Relaxed structures: amorphous Sb5S50Te45

A learned potential made each cell by melting and quenching, and DFT then relaxed it at 0 K.

A cell of the glass, with its volume free (S49Sb4Te44), relaxed in r2SCAN+rVV10:
97
Lattice="14.3808 0 0 0 14.3808 0 0 0 14.3808" pbc="T T T"
Te 13.029 10.888 0.125
S 2.105 6.711 0.246
Te 8.436 1.494 0.591
Te 3.031 0.675 0.674
Te 9.872 8.773 0.901
S 0.807 10.153 0.885
S 13.296 13.385 0.946
S 6.408 2.721 0.997
Te 7.183 13.439 1.526
S 3.669 3.859 1.647
S 5.347 7.4 1.586
Te 11.005 13.63 1.635
Sb 12.781 7.129 1.739
S 10.335 6.584 1.781
Te 0.667 3.802 2.319
S 7.874 9.253 2.479
Te 5.259 0.877 2.66
S 2.088 13.989 2.749
Te 9.18 2.869 2.931
S 12.782 4.209 3.164
S 11.716 8.918 3.233
S 3.85 13.181 3.392
Te 6.318 6.09 3.456
S 13 10.488 3.542
Te 11.659 2.052 3.701
Te 2.788 6.566 3.881
S 7.937 7.99 4.005
S 0.546 7.417 4.587
S 2.463 10.347 4.651
S 0.487 1.647 4.792
Te 4.286 8.811 4.771
S 3.594 3.215 4.899
Te 9.803 11.746 5.062
S 6.337 12.332 5.196
Te 13.723 13.716 5.205
S 9.8 14.1 5.213
S 10.31 5.192 5.281
Te 12.46 10.929 5.894
Te 7.132 0.135 5.98
Te 3.108 1.071 6.088
S 14.314 3.011 6.181
Te 8.074 5.29 6.168
Sb 2.696 4.95 6.408
S 0.583 7.792 6.561
Sb 7.369 10.662 6.725
Te 1.315 10.281 6.807
Te 11.7 6.4 6.853
S 10.229 8.264 7.061
S 5.043 5.13 7.294
S 5.096 0.784 7.433
S 2.174 12.922 7.557
Te 12.65 14.297 7.676
Te 7.686 2.792 7.909
S 4.977 9.982 7.881
Te 1.495 2.69 8.125
Te 8.42 7.579 8.547
S 10.049 3.216 8.586
S 14.277 4.663 8.715
S 7.505 12.089 8.733
S 11.836 10.862 8.902
Te 0.492 13.377 9.148
Sb 3.121 8.078 9.223
S 4.804 5.199 9.33
Te 5.123 11.709 9.485
Te 14.037 10.538 9.729
Te 7.421 0.779 10.021
S 5.295 7.066 10.008
S 8.873 9.312 10.306
S 2.799 10.224 10.42
Te 13.169 3.45 10.509
Te 10.523 12.348 10.524
S 12.173 14.097 10.602
Te 10.27 2.089 10.714
Te 3.37 0.465 10.773
Te 11.776 5.881 10.955
S 2.134 6.655 11.047
S 6.475 2.363 11.536
Te 0.199 7.755 11.847
S 9.973 8.471 11.794
S 6.115 11.032 11.752
Te 1.892 2.503 11.853
S 8.954 13.763 12.319
Te 8.663 3.876 12.362
S 5.243 9.332 12.41
Te 5.216 0.258 12.823
Te 1.625 10.233 12.873
S 10.837 5.169 13.003
Te 0.149 0.717 13.297
S 8.604 7.941 13.267
Te 12.566 2.651 13.64
S 3.885 9.689 13.849
Te 3.647 5.04 14.019
S 12.394 8.308 13.972
Te 0.184 4.869 14.143
Te 9.485 12.232 14.107
S 3.646 12.981 14.107
S 5.743 6.398 14.268

A cell of the glass, with its volume free (S50Sb6Te45), relaxed in r2SCAN+rVV10:
101
Lattice="14.5491 0 0 0 14.5491 0 0 0 14.5491" pbc="T T T"
S 12.734 9.512 0.088
S 13.724 12.895 0.146
S 9.725 2.797 0.222
Te 11.852 5.653 0.151
Te 8.535 9.887 0.499
S 6.466 2.984 0.612
Te 1.479 4.565 0.553
Sb 0.363 10.728 0.587
S 8.989 7.667 1.1
S 4.413 10.925 1.227
S 0.645 7.709 1.316
Te 6.364 6.339 1.519
S 6.217 13.9 1.879
S 3.364 1.571 2.112
Sb 3.819 13.466 2.074
S 10.423 2.944 2.176
Te 2.889 7.941 2.237
Te 10.275 11.615 2.246
Te 6.285 10.754 2.635
Te 12.338 14.231 2.611
Te 4.103 5.112 2.75
S 0.28 10.945 3.048
Te 5.395 2.4 3.054
S 11.303 9.609 3.124
S 0.172 14.218 3.247
Te 8.767 3.917 3.662
Te 5.888 8.156 3.666
S 13.621 4.407 3.767
Sb 14.29 8.657 3.812
Te 8.933 0.162 3.891
Te 9.716 6.464 3.917
S 0.687 3.259 3.971
S 2.04 8.057 4.568
Te 11.428 1.077 4.89
S 10.918 9.535 5.145
Te 0.099 1.194 5.211
Te 3.944 10.373 5.441
Te 8.471 10.573 5.594
Te 4.073 1.945 5.669
Te 13.458 5.867 5.893
Te 9.887 13.036 6.03
S 6.489 5.16 6.068
Te 12.905 11.585 6.101
S 14.273 9.651 6.327
Te 5.973 11.996 6.463
Sb 2.038 13.145 6.526
S 1.116 5.556 6.683
Te 10.116 6.205 6.755
S 6.106 1.636 6.867
Te 7.428 7.115 7.407
S 14.31 13.121 7.448
S 13.687 2.558 7.47
Te 9.872 3.599 7.509
S 2.709 10.951 7.452
S 11.439 11.549 7.919
Te 6.614 3.776 8.004
S 4.984 8.406 8.298
Te 0.846 3.734 8.412
S 2.672 0.068 8.477
S 4.227 4.37 8.482
Te 13.716 7.572 8.622
Te 8.832 9.601 8.693
Te 7.77 13.705 8.762
Te 6.017 10.327 8.968
S 10.908 1.017 9.163
S 11.657 8.338 9.522
S 2.605 6.613 10.228
S 2.657 13.453 10.169
Te 13.704 5.272 10.316
Te 10.627 5.754 10.385
S 5.984 13.706 10.423
S 5.408 1.103 10.75
Sb 4.3 4.898 10.902
S 2.373 10.049 10.867
Te 9.692 14.08 10.88
Te 11.983 2.144 10.975
S 0.775 13.367 10.982
S 7.9 6.332 11.083
S 12.038 13.115 11.205
S 11.983 11.125 11.26
Te 8.386 8.845 11.395
S 2.541 3.288 11.497
S 10.246 3.656 11.639
S 6.917 2.041 11.725
S 0.804 9.206 11.818
S 8.582 11.958 11.935
S 0.456 0.55 12.022
Te 1.487 6.866 12.354
Te 11.823 7.294 12.484
S 5.196 8.523 12.66
Te 3.933 10.563 12.692
S 7.475 5.525 12.802
Te 11.143 11.035 13.64
Te 3.07 2.696 13.811
S 7.938 12.562 13.774
Te 3.962 6.831 13.962
Te 6.684 0.888 14.125
Te 13.541 3.587 14.091
S 2.867 13.412 14.297
S 9.237 0.885 14.42
Sb 0.835 0.224 14.499

A cell of the glass, with its volume free (S50Sb4Te45), relaxed in r2SCAN+rVV10:
99
Lattice="14.474 0 0 0 14.474 0 0 0 14.474" pbc="T T T"
S 5.848 12.261 0.198
Te 11.444 2.434 1.014
S 5.855 8.519 1.211
Te 7.052 2.878 1.622
Te 6.491 6.082 1.679
Te 1.768 8.13 1.727
S 9.16 11.811 1.684
Te 0.002 6.023 1.795
Sb 10.697 9.812 1.909
S 13.904 14.45 2.057
S 12.28 7.293 2.252
Te 2.619 4.319 2.381
Te 11.766 13.335 2.437
Te 9.349 1.371 2.473
S 1.972 2.012 2.562
S 0.617 11.164 2.582
S 12.633 3.504 2.787
Sb 7.531 10.648 3.165
Te 1.932 13.157 3.225
S 5.861 13.469 3.283
S 9.085 8.751 3.418
S 5.834 2.323 3.752
Sb 14.298 1.85 3.852
Te 9.968 4.88 4.154
S 14.269 10.303 4.184
S 6.609 0.562 4.385
Te 5.575 6.113 4.596
Te 11.954 6.84 4.592
Te 5.045 8.851 4.628
Te 4.212 12.225 4.641
Te 0.967 8.102 4.687
S 11.907 13.005 4.824
Te 2.377 4.735 5.224
S 0.118 4.039 5.285
S 8.086 11.81 5.364
S 11.646 0.412 5.592
Te 0.808 14.314 5.926
Te 7.921 5.384 5.952
Te 3.322 1.625 6.475
Te 2.937 9.023 6.476
Te 9.504 0.534 6.814
Te 8.756 10.102 6.886
Te 10.588 3.7 6.99
S 4.919 3.326 7.567
Te 11.363 10.731 7.604
S 6.834 2.613 7.687
S 11.614 5.832 7.722
S 0.471 10.158 7.683
S 14.417 1.134 7.912
Te 5.92 13.669 8.025
S 10.13 7.163 8.133
S 1.543 11.847 8.176
S 3.659 14.433 8.241
S 2.07 5.131 8.28
S 13.372 14.16 8.87
S 10.417 0.816 9.003
S 6.84 1.14 9.129
Te 4.225 10.311 9.178
S 10.581 2.842 9.421
S 6.741 6.514 9.386
Te 13.515 8.715 9.361
S 3.516 5.859 9.463
S 10.892 11.989 9.618
Te 14.394 4.56 10.125
Te 6.655 9.14 10.111
Te 8.985 6.512 10.219
Te 0.484 12.847 10.181
S 1.253 7.912 10.381
Te 1.753 2.414 10.507
Te 4.628 3.917 10.508
S 12.399 6.758 10.747
S 6.781 11.687 11.033
Te 2.637 9.774 11.414
Te 10.678 10.464 11.505
Te 3.749 14.234 11.72
Te 12.608 3.095 11.79
S 11.028 14.217 11.933
S 8.399 2.547 12.034
S 12.911 10.639 12.472
S 5.103 1.491 12.56
S 12.942 7.267 12.629
Sb 0.912 6.734 12.709
S 3.947 6.806 12.692
Te 13.316 14.269 12.705
S 4.421 4.851 12.843
Te 7.652 0.443 12.98
Te 6.01 8.58 13.192
Te 7.622 11.327 13.192
Te 1.625 2.209 13.283
Te 7.454 5.853 13.352
S 10.045 0.008 13.73
S 14.119 3.528 13.698
S 8.83 3.682 13.681
S 2.589 13.425 13.706
Te 10.125 6.549 13.892
S 1.128 8.927 13.882
S 13.063 12.09 13.869
S 9.903 8.916 14.143
Te 3.69 11.308 14.242

A cell of the glass, with its volume free (S50Sb6Te45), relaxed in r2SCAN+rVV10:
101
Lattice="14.4913 0 0 0 14.4913 0 0 0 14.4913" pbc="T T T"
Te 1.961 1.498 0.139
S 0.049 5.217 0.244
Te 13.277 12.044 0.3
Te 4.347 8.892 0.477
Te 10.233 13.38 0.819
Te 13.912 9.257 0.924
S 4.422 2.953 0.996
S 6.367 12.219 1.212
S 3.516 4.785 1.298
Te 6.976 8.215 1.436
S 11.141 9.137 1.593
Te 10.732 1.534 1.681
Te 12.739 6.09 1.678
Te 5.006 14.025 2.111
Sb 1.186 4.01 2.151
S 8.073 4.484 2.328
S 2.075 7.34 2.389
S 3.975 10.233 2.435
Sb 2.453 12.742 2.668
Sb 6.911 2.325 2.862
S 12.646 4.102 2.913
S 1.54 0.566 3.404
Te 14.444 10.62 3.513
S 12.146 1.154 3.584
Te 10.33 10.083 3.625
S 1.156 5.99 3.665
Te 11.742 13.141 3.86
Sb 5.807 5.612 4.021
Sb 2.44 9.169 4.111
S 5.172 3.241 4.344
Sb 9.312 4.285 4.542
S 8.473 1.929 4.805
Te 7.483 12.917 4.78
S 3.061 11.973 4.925
S 12.879 7.259 5.013
S 6.355 10.973 5.13
Te 10.562 7.825 5.265
S 3.985 6.409 5.623
S 7.596 5.605 5.742
Te 1.372 0.477 5.801
Te 0.538 12.187 5.964
Te 2.17 3.46 6.132
S 9.531 12.359 6.239
S 12.528 12.812 6.172
Te 6.131 0.173 6.626
Te 13.892 4.013 6.606
Te 13.175 1.245 6.671
Te 14.273 8.463 6.685
S 11.172 4.899 7.063
S 3.635 9.511 7.195
Te 7.586 9.421 7.394
Te 4.982 7.54 7.51
S 4.74 12.89 7.482
S 1.137 6.73 7.728
S 8.751 11.649 7.942
Te 10.175 1.713 8.074
S 2.737 2.37 8.23
S 5.501 4.383 8.207
S 8.888 7.482 8.539
Te 1.951 9.373 8.987
Te 12.295 8.064 9.075
Te 10.942 4.155 9.281
S 6.35 9.815 9.343
S 11.694 12.779 9.516
S 2.403 11.748 9.648
Te 5.921 12.662 9.594
Te 3.5 4.204 9.651
Te 0.099 5.275 9.746
S 5.289 0.693 9.813
Te 7.262 4.413 9.825
Te 0.708 0.053 9.947
S 7.594 6.857 9.998
Te 9.827 14.24 9.958
S 13.571 9.734 10.129
S 13.717 2.013 10.186
S 6.775 1.572 10.842
S 3.943 11.846 10.94
Te 13.394 12.943 11.266
Te 10.539 7.772 11.438
S 0.676 6.94 11.472
Te 4.542 6.885 11.46
S 14.39 3.307 11.596
S 8.594 11.605 11.967
Te 3.233 1.148 12.102
S 11.168 1.567 12.316
Te 11.879 10.063 12.407
S 11.801 5.951 12.491
S 7.227 12.989 12.617
S 8.771 3.784 12.785
S 6.264 6.046 13.031
Te 2.31 6.068 13.036
S 9.353 1.865 13.187
Te 5.517 2.47 13.175
Te 1.682 9.522 13.503
S 7.415 7.638 13.601
Te 1.407 12.276 13.638
S 5.839 11.928 13.763
S 14.191 0.646 14.09
Te 12.676 2.581 14.057
Te 9.611 10.52 14.074
Te 10.442 5.153 14.316

A cell of the glass, with its volume free (S50Sb4Te45), relaxed in r2SCAN+rVV10:
99
Lattice="14.5288 0 0 0 14.5288 0 0 0 14.5288" pbc="T T T"
Sb 4.357 2.732 0.019
Te 12.775 0.326 0.353
S 9.013 12.761 0.425
Te 7.694 3.841 0.493
S 5.67 13.763 0.502
S 12.262 11.251 0.579
Sb 0.98 3.302 0.895
Te 1.743 13.702 1.195
Te 2.371 7.419 1.325
S 2.878 11.207 1.282
S 6.21 6.874 1.403
S 13.062 6.568 1.451
Sb 14.389 10.32 1.485
S 11.169 1.103 1.709
Te 11.908 4.478 1.717
S 10.252 8.522 1.728
Te 6.257 9.161 1.711
S 0.359 1.181 2.112
S 3.16 3.729 2.058
Te 7.984 1.677 2.319
S 0.052 12.576 2.542
Te 0.501 6.062 2.864
Te 6.251 12.836 2.898
Te 8.098 5.568 3.12
Te 3.625 1.154 3.229
Te 8.857 9.043 3.402
S 13.282 9.455 3.825
S 9.265 11.386 3.779
Te 5.892 2.49 4.056
Te 4.59 9.953 4.096
S 4.224 13.389 4.091
Te 9.286 3.267 4.476
S 2.911 8.431 4.497
S 6.685 6.502 4.898
S 12.385 12.376 5.065
Te 13.043 5.302 5.304
Te 14.384 10.844 5.345
Te 2.62 5.61 5.386
Te 7.48 11.885 5.601
S 6.304 9.499 5.686
Te 8.93 14.467 5.681
S 12.805 14.164 5.862
Te 0.898 3.515 6.186
Te 5.458 5.023 6.348
Te 11.561 3.27 6.53
Te 11.325 8.238 6.852
Te 6.815 1.139 7.049
S 1.305 13.085 7.318
S 2.841 2.055 7.37
S 9.761 9.974 7.612
S 3.854 10.599 7.623
Te 5.162 12.706 7.563
Te 8.117 5.846 7.748
Te 13.667 9.406 7.7
S 12.434 13.88 7.869
Te 2.767 7.141 8.243
S 4.163 3.16 8.363
Te 0.373 5.662 8.515
Te 10.336 0.545 8.636
Sb 0.658 0.297 8.94
Te 1.879 11.191 8.909
Te 6.545 7.813 9.008
Te 12.037 4.284 9.127
S 6.894 12.231 9.165
S 7.514 1.235 9.37
S 9.443 9.821 9.629
S 8.487 4.779 9.913
S 1.377 3.799 10.126
S 2.844 0.42 10.153
S 3.305 4.041 10.182
S 14.308 7.205 10.512
S 14.185 13.119 10.512
Te 11.661 1.925 10.645
Te 2.65 8.636 10.747
Te 10.574 11.684 10.766
Te 6.467 14.01 10.861
Te 11.048 7.391 11.015
S 5.026 9.343 10.993
Te 6.905 6.15 11.347
S 13.177 6.141 11.802
S 12.433 10.638 11.864
S 5.697 1.963 12.04
Te 2.864 13.459 12.017
S 0.444 13.603 12.315
Te 7.857 2.868 12.41
S 5.732 8.309 12.586
Te 9.136 7.476 12.812
S 11.146 14.14 12.864
S 4.319 4.974 13.376
S 0.778 10.523 13.437
S 13.301 2.483 13.512
Te 2.131 5.863 13.584
Te 5.789 11.919 13.575
S 2.195 1.976 13.676
S 11.727 9.9 13.67
S 9.305 14.366 13.653
S 11.732 3.663 13.937
S 8.219 11.25 13.909
S 2.693 10.343 13.982

A cell of the glass, with its volume free (S50Sb6Te45), relaxed in r2SCAN+rVV10:
101
Lattice="14.506 0 0 0 14.506 0 0 0 14.506" pbc="T T T"
Te 9.02 12.056 0.148
S 3.989 2.195 0.237
S 11.281 9.203 0.29
S 3.484 9.687 0.329
S 1.222 3.998 0.531
Te 2.013 6.26 0.497
S 7.42 2.543 0.782
Te 5.547 11.039 0.792
Sb 13.156 7.75 1.147
Te 9.719 1.809 1.185
Te 1.095 12.351 1.223
Te 13.49 4.036 1.459
S 12.72 0.483 1.774
S 5.366 7.06 1.754
S 0.187 9.486 2.026
Te 12.204 12.649 2.187
Te 4.85 13.25 2.344
S 8.46 12.726 2.388
Te 3.918 2.163 2.757
S 10.392 3.416 2.834
Te 8.433 9.181 2.775
Te 9.145 6.496 2.887
S 1.649 1.482 3.016
S 2.433 6.364 2.97
Te 6.517 5.604 3.314
S 10.259 12.936 3.557
S 14.293 4.499 3.736
S 0.527 6.407 3.719
S 11.937 7.718 3.755
Te 11.048 9.943 3.941
Te 1.664 13.466 3.889
Sb 13.313 1.5 3.959
Te 14.23 9.688 4.426
Te 5.967 8.679 4.694
S 1.635 11.049 4.835
Te 10.542 1.658 4.885
Te 6.696 1.39 5.045
S 14.047 13.93 5.141
Te 5.432 11.416 5.212
S 4.449 2.038 5.582
S 7.679 12.079 5.594
Te 3.466 7.763 5.938
Te 4.176 4.907 6.01
Te 7.826 4.31 6.222
Te 11.075 4.383 6.28
Te 1.582 4.2 6.721
Te 12.99 6.469 6.823
S 7.437 0.551 7.153
Te 11.507 0.29 7.307
Sb 1.846 0.843 7.254
Te 10.964 9.102 7.373
S 13.312 10.251 7.477
S 7.975 6.291 7.642
S 10.409 11.514 7.81
S 2.372 12.988 7.766
S 0.18 8.922 8.008
Te 8.006 11.232 8.001
Te 12.688 2.68 8.156
S 3.306 8.499 8.248
Te 7.051 2.528 8.647
S 3.547 1.598 8.889
Sb 4.417 13.722 8.944
S 13.45 5.503 8.998
S 0.099 0.981 9.113
Te 1.503 5.523 9.266
Sb 9.718 5.734 9.32
S 5.342 10.804 9.419
Te 4.602 5.072 9.489
S 10.708 8.313 9.534
Te 5.203 7.966 9.588
S 9.053 3.13 9.679
S 6.843 0.616 10.492
Te 0.252 8.624 10.505
Te 10.377 13.43 10.467
S 8.254 10.462 10.8
Te 1.93 10.857 10.948
Te 1.451 1.933 10.987
S 8.095 6.399 11.098
Te 14.24 12.513 11.063
S 3.75 13.201 11.262
Te 6.017 11.845 11.436
S 9.863 11.329 11.671
S 5.906 1.754 11.891
S 11.177 4.251 12.128
Te 3.78 4.38 12.074
S 2.099 6.015 12.08
S 13.193 4.258 12.4
S 10.258 0.239 12.552
Sb 12.399 9.514 12.568
Te 13.778 1.881 12.694
Te 9.403 7.562 12.791
Te 7.503 3.318 13.003
S 4.013 8.945 13.014
S 13.256 11.827 13.132
S 5.906 8.089 13.305
S 14.329 8.261 13.4
S 8.541 14.172 13.452
Te 10.15 5.278 14.163
S 5.684 6.345 14.32
Te 4.26 14.368 14.3
S 1.738 14.163 14.392
